Relaxed surfaces of CuGaZn2Te4 (P2221)

Miller indices refer to the conventional cell with roughly a = 12.1 Å, b = 6.1 Å, c = 6.1 Å. A slab's termination, or an adsorbate's site, needn't be the most stable one. Unless it was free, the lattice is the bulk crystal's, which may come from another functional.

A (011) slab (6 Cu, 6 Ga, 24 Te and 12 Zn atoms), relaxed in r2SCAN with the first 16 atoms held:
48
Lattice="8.586 0 0 0 12.1246 0 0 0 25.0934" pbc="T T F"
Te 2.139 9.147 11.423
Cu 0 1.487 11.472
Ga 4.293 1.49 11.472
Te 2.098 2.977 11.464
Te 6.488 2.977 11.48
Zn 0 7.602 11.472
Zn 4.293 7.604 11.472
Te 6.447 9.147 11.521
Te 8.536 0 13.566
Zn 2.149 4.52 13.618
Zn 6.442 4.523 13.618
Te 4.301 6.062 13.624
Te 8.582 6.062 13.612
Ga 2.149 10.634 13.618
Cu 6.442 10.638 13.618
Te 4.347 0 13.67
Te 2.138 9.27 6.886
Te 2.168 3.048 7.035
Te 6.418 3.099 7.002
Te 6.443 9.283 7.088
Zn 0.08 8.049 7.738
Zn 4.211 8.069 7.705
Cu 4.322 1.934 7.755
Ga 8.562 1.92 7.775
Cu 2.167 10.461 9.175
Zn 2.165 4.472 9.254
Zn 6.416 4.478 9.257
Te 4.284 6.052 9.321
Ga 6.418 10.66 9.331
Te 4.199 12.094 9.307
Te 0.005 6.025 9.354
Te 0.096 12.05 9.426
Te 6.381 2.934 15.731
Te 6.429 9.088 15.672
Ga 0.045 1.523 15.752
Te 2.27 2.948 15.762
Zn 0.026 7.555 15.845
Te 2.156 9.129 15.789
Cu 4.323 1.317 15.908
Zn 4.274 7.54 15.851
Cu 2.176 11.103 17.345
Ga 6.335 11.092 17.315
Zn 2.13 4.957 17.384
Zn 6.477 4.951 17.358
Te 0.004 0.125 17.982
Te 0.008 6.204 18.112
Te 4.306 6.152 18.085
Te 4.248 0.098 18.177

A (210) slab (6 Cu, 6 Ga, 24 Te and 12 Zn atoms), relaxed in r2SCAN:
48
Lattice="6.0683 0 0 0 17.1636 0 0 0 25.1199" pbc="T T F"
Te 4.565 7.552 6.932
Te 4.577 3.249 7.021
Te 4.565 16.069 6.991
Te 4.632 11.737 7.061
Zn 3.377 1.051 7.74
Ga 3.413 5.473 7.755
Cu 3.432 9.626 7.777
Zn 3.385 13.882 7.764
Cu 5.843 7.545 9.172
Zn 5.933 16.032 9.232
Zn 6.021 3.225 9.262
Te 1.426 9.556 9.298
Ga 5.966 11.726 9.299
Te 1.411 1.035 9.39
Te 1.372 5.464 9.371
Te 1.425 13.913 9.452
Te 4.459 3.226 11.436
Te 4.492 7.511 11.387
Zn 2.932 5.389 11.535
Ga 2.938 9.672 11.482
Te 4.478 11.836 11.521
Cu 2.96 13.92 11.524
Te 4.454 16.019 11.46
Zn 2.955 1.031 11.565
Zn 5.966 3.176 13.585
Zn 5.989 7.534 13.555
Cu 5.994 11.809 13.596
Te 1.444 13.892 13.599
Ga 5.972 16.057 13.638
Te 1.458 1.054 13.733
Te 1.425 5.339 13.684
Te 1.42 9.71 13.66
Te 4.406 3.101 15.748
Te 4.446 7.53 15.73
Te 4.46 11.816 15.668
Ga 2.932 14.002 15.821
Te 4.46 16.172 15.822
Cu 2.809 1.02 15.948
Zn 2.987 5.34 15.858
Zn 2.899 9.696 15.888
Cu 0.398 16.103 17.343
Ga 0.379 3.092 17.365
Zn 0.343 7.514 17.38
Zn 0.351 11.847 17.356
Te 1.543 5.316 18.099
Te 1.531 9.659 18.129
Te 1.598 13.992 18.059
Te 1.531 1.013 18.188

A (010) slab (4 Cu, 4 Ga, 16 Te and 8 Zn atoms), relaxed in r2SCAN:
32
Lattice="6.0683 0 0 0 12.1246 0 0 0 26.4083" pbc="T T F"
Cu 3.035 1.526 8.348
Te 4.775 3.166 8.511
Te 1.307 5.85 8.488
Zn 3.017 7.576 8.479
Te 4.712 9.34 8.589
Te 1.344 11.964 8.608
Zn 3.027 4.451 10.065
Zn 0.041 7.555 10.14
Ga 6.024 1.531 10.164
Ga 3.035 10.691 10.223
Te 1.567 2.969 11.723
Te 4.512 6.061 11.659
Te 1.518 9.103 11.729
Te 4.546 0.039 11.806
Zn 0.02 4.548 13.15
Cu 6.064 10.607 13.155
Cu 3.03 1.517 13.254
Zn 3.054 7.577 13.259
Te 1.512 12.085 14.602
Te 4.552 3.022 14.679
Te 1.477 6.063 14.75
Te 4.601 9.156 14.685
Ga 0 1.433 16.185
Ga 2.99 10.594 16.244
Zn 3.075 4.569 16.268
Zn 6.061 7.674 16.344
Te 4.378 0.16 17.8
Te 1.678 2.785 17.82
Zn 6.051 4.549 17.929
Te 4.341 6.275 17.92
Te 1.741 8.958 17.897
Cu 0.001 10.598 18.06

A (201) slab (6 Cu, 6 Ga, 24 Te and 12 Zn atoms), relaxed in r2SCAN with the first 16 atoms held:
48
Lattice="6.0742 0 0 0 17.1553 0 0 0 25.061" pbc="T T F"
Te 4.596 9.638 11.419
Te 4.596 1.095 11.536
Ga 3.037 3.24 11.495
Te 4.629 5.366 11.477
Ga 3.037 7.493 11.459
Zn 3.037 11.781 11.459
Te 4.564 13.944 11.477
Zn 3.037 16.107 11.496
Cu 0 1.096 13.642
Te 1.445 3.22 13.622
Cu 0 5.344 13.601
Te 1.478 7.45 13.604
Zn 0 9.636 13.605
Te 1.51 11.797 13.622
Zn 0 13.959 13.639
Te 1.478 16.145 13.639
Te 4.711 1.102 6.95
Te 4.709 5.39 6.941
Te 4.65 9.609 6.938
Te 4.669 13.919 6.985
Zn 3.471 3.233 7.74
Zn 3.449 16.142 7.699
Ga 3.46 7.447 7.781
Ga 3.511 11.766 7.862
Cu 5.943 9.61 9.219
Zn 5.988 1.132 9.284
Te 1.45 3.307 9.336
Cu 5.934 5.376 9.251
Te 1.402 7.496 9.327
Te 1.406 11.709 9.333
Zn 6.05 13.969 9.305
Te 1.479 16.122 9.333
Te 4.616 1.051 15.735
Te 4.544 5.344 15.655
Te 4.523 9.673 15.717
Ga 3.03 3.15 15.814
Te 4.58 13.957 15.789
Zn 3.013 7.504 15.865
Zn 2.958 11.866 15.935
Ga 2.982 16.09 15.89
Cu 0.473 1.04 17.333
Zn 0.446 5.344 17.325
Zn 0.453 9.718 17.385
Cu 0.479 13.96 17.361
Te 1.645 3.174 18.003
Te 1.614 7.507 18.065
Te 1.613 11.85 18.131
Te 1.634 16.09 18.055
